Relaxed structures: R-3m Th3N4(0001) on Pnma TlF3(101)

4 cells of Th3N4(0001) on 1 of TlF3(101), with [10-10] along [010]; the film is strained by +3.7% and −1.8% in the plane and −0.9% along its normal. The learned potential PET-MAD placed the film on the substrate, for up to three pairs of terminations. DFT then relaxed up to 6 Å on each side of the interface, with the rest of the substrate held and the rest of the film rigid, and the same atoms of each slab alone.

The interface (60 F, 32 N, 24 Th and 20 Tl atoms), relaxed in r2SCAN+rVV10:
136
Lattice="6.9568 0 0 0 7.6015 0 0 0 50.4" pbc="T T F"
F 1.747 5.576 7.281
F 1.748 1.905 7.797
F 3.817 0.101 8.016
F 6.635 0.087 8.016
Tl 1.744 3.794 8.66
Tl 1.748 7.295 8.69
F 3.975 2.93 8.994
F 6.459 2.922 8.991
F 0.318 5.336 9.355
F 3.163 5.344 9.359
Tl 5.225 0.916 9.473
Tl 5.221 4.47 9.953
F 0.49 0.593 10.375
F 2.993 0.592 10.374
F 5.216 6.55 10.515
F 1.74 3.13 10.761
F 5.211 2.053 11.309
F 1.734 6.14 11.706
F 3.939 4.548 11.815
F 6.496 4.546 11.817
Tl 1.74 0.607 12.266
Tl 1.74 4.158 12.649
F 3.951 7.504 12.873
F 6.484 7.505 12.877
F 0.459 2.311 12.987
F 3.019 2.311 12.987
Tl 5.218 5.632 13.259
Tl 5.218 1.586 13.572
F 0.459 5.236 14.102
F 3.019 5.236 14.102
F 5.218 3.652 14.223
F 1.739 0.139 14.449
F 5.218 6.755 15.112
F 1.739 3.242 15.338
F 3.938 1.658 15.459
F 6.497 1.658 15.459
Tl 1.739 5.308 15.989
Tl 1.739 1.261 16.302
F 3.938 4.583 16.574
F 6.497 4.583 16.574
F 0.459 7.013 16.68
F 3.019 7.013 16.68
Tl 5.218 2.733 16.952
Tl 5.218 6.288 17.265
F 0.459 2.337 17.794
F 3.019 2.337 17.794
F 5.218 0.753 17.915
F 1.739 4.841 18.141
F 5.218 3.856 18.804
F 1.739 0.343 19.03
F 3.938 6.36 19.151
F 6.497 6.36 19.151
Tl 1.739 2.409 19.681
Tl 1.739 5.964 19.994
F 6.462 1.591 20.317
F 3.938 1.616 20.387
F 0.452 4.111 20.454
F 3.027 4.097 20.514
Tl 5.238 7.373 20.687
Tl 5.204 3.331 20.939
F 3.102 6.893 21.477
F 0.438 6.74 21.597
F 5.146 5.355 21.671
F 1.656 2.019 21.773
F 5.39 0.549 22.817
F 6.299 3.274 22.848
F 3.865 2.78 23.007
Tl 1.802 4.182 23.082
Tl 2.083 0.291 23.469
Tl 5.891 5.917 24.071
Tl 5.218 2.186 24.556
F 0.767 2.277 24.741
F 4.495 0.072 25.275
F 1.542 5.725 25.43
F 3.004 3.168 26.016
F 6.811 7.558 26.53
F 2.472 0.53 26.672
N 5.465 2.286 26.65
F 6.685 4.532 26.728
F 3.625 5.872 26.914
Th 0.972 2.404 27.01
Th 1.321 6.041 27.59
Th 4.646 0.384 27.666
Th 4.387 3.907 27.974
N 1.953 4.009 28.328
F 5.736 6.001 28.399
N 1.268 0.845 28.846
N 6.936 0.88 29.048
N 4.036 2.005 29.179
N 3.038 6.029 29.925
N 6.414 0.177 29.999
N 6.351 3.997 30.041
Th 1.665 4.053 30.724
Th 5.258 5.848 31.003
Th 1.983 0.107 31.092
Th 5.365 2.176 31.104
N 4.228 0.192 32.187
N 0.75 2.092 32.187
N 4.228 3.992 32.187
N 0.75 5.893 32.187
Th 6.626 0.191 34.024
Th 3.148 2.091 34.024
Th 6.626 3.992 34.024
Th 3.148 5.892 34.024
N 1.917 0.192 34.577
N 5.395 2.092 34.577
N 1.917 3.993 34.577
N 5.395 5.893 34.577
N 6.569 0.19 36.465
N 3.09 2.09 36.465
N 6.569 3.99 36.465
N 3.09 5.891 36.465
Th 1.862 0.191 37.019
Th 5.341 2.091 37.019
Th 1.862 3.991 37.019
Th 5.341 5.892 37.019
N 4.262 0.188 38.855
N 0.783 2.088 38.855
N 4.262 3.989 38.855
N 0.783 5.889 38.855
Th 6.709 0.177 40.039
Th 3.231 2.077 40.039
Th 6.709 3.978 40.039
Th 3.231 5.878 40.039
N 1.976 0.192 41.215
N 5.455 2.092 41.215
N 1.976 3.993 41.215
N 5.455 5.893 41.215
Th 4.618 0.191 43.046
Th 1.14 2.091 43.046
Th 4.618 3.991 43.046
Th 1.14 5.892 43.046
N 6.851 0.191 43.582
N 3.373 2.092 43.582
N 6.851 3.992 43.582
N 3.373 5.892 43.582

The strained slab of R-3m Th3N4(0001) alone (32 N and 24 Th atoms), relaxed in r2SCAN+rVV10:
56
Lattice="6.9568 0 0 0 7.6015 0 0 0 30.24" pbc="T T F"
N 1.954 0.05 7.135
N 5.433 1.95 7.135
N 1.954 3.85 7.135
N 5.433 5.751 7.135
Th 4.21 0.049 7.639
Th 0.731 1.95 7.639
Th 4.21 3.85 7.639
Th 0.731 5.75 7.639
N 6.74 0.051 9.454
N 3.261 1.951 9.454
N 6.74 3.851 9.454
N 3.261 5.752 9.454
Th 2.074 0.05 10.614
Th 5.552 1.95 10.614
Th 2.074 3.851 10.614
Th 5.552 5.751 10.614
N 4.449 0.05 11.795
N 0.971 1.95 11.795
N 4.449 3.851 11.795
N 0.971 5.751 11.795
Th 6.847 0.049 13.633
Th 3.369 1.95 13.633
Th 6.847 3.85 13.633
Th 3.369 5.75 13.633
N 2.138 0.05 14.186
N 5.617 1.95 14.186
N 2.138 3.851 14.186
N 5.617 5.751 14.186
N 6.79 0.048 16.074
N 3.312 1.948 16.074
N 6.79 3.848 16.074
N 3.312 5.749 16.074
Th 2.083 0.049 16.628
Th 5.562 1.949 16.628
Th 2.083 3.849 16.628
Th 5.562 5.75 16.628
N 4.483 0.046 18.464
N 1.005 1.947 18.464
N 4.483 3.847 18.464
N 1.005 5.747 18.464
Th 6.93 0.035 19.648
Th 3.452 1.935 19.648
Th 6.93 3.836 19.648
Th 3.452 5.736 19.648
N 2.198 0.05 20.824
N 5.676 1.951 20.824
N 2.198 3.851 20.824
N 5.676 5.751 20.824
Th 4.84 0.049 22.655
Th 1.361 1.949 22.655
Th 4.84 3.849 22.655
Th 1.361 5.75 22.655
N 0.116 0.049 23.191
N 3.594 1.95 23.191
N 0.116 3.85 23.191
N 3.594 5.75 23.191
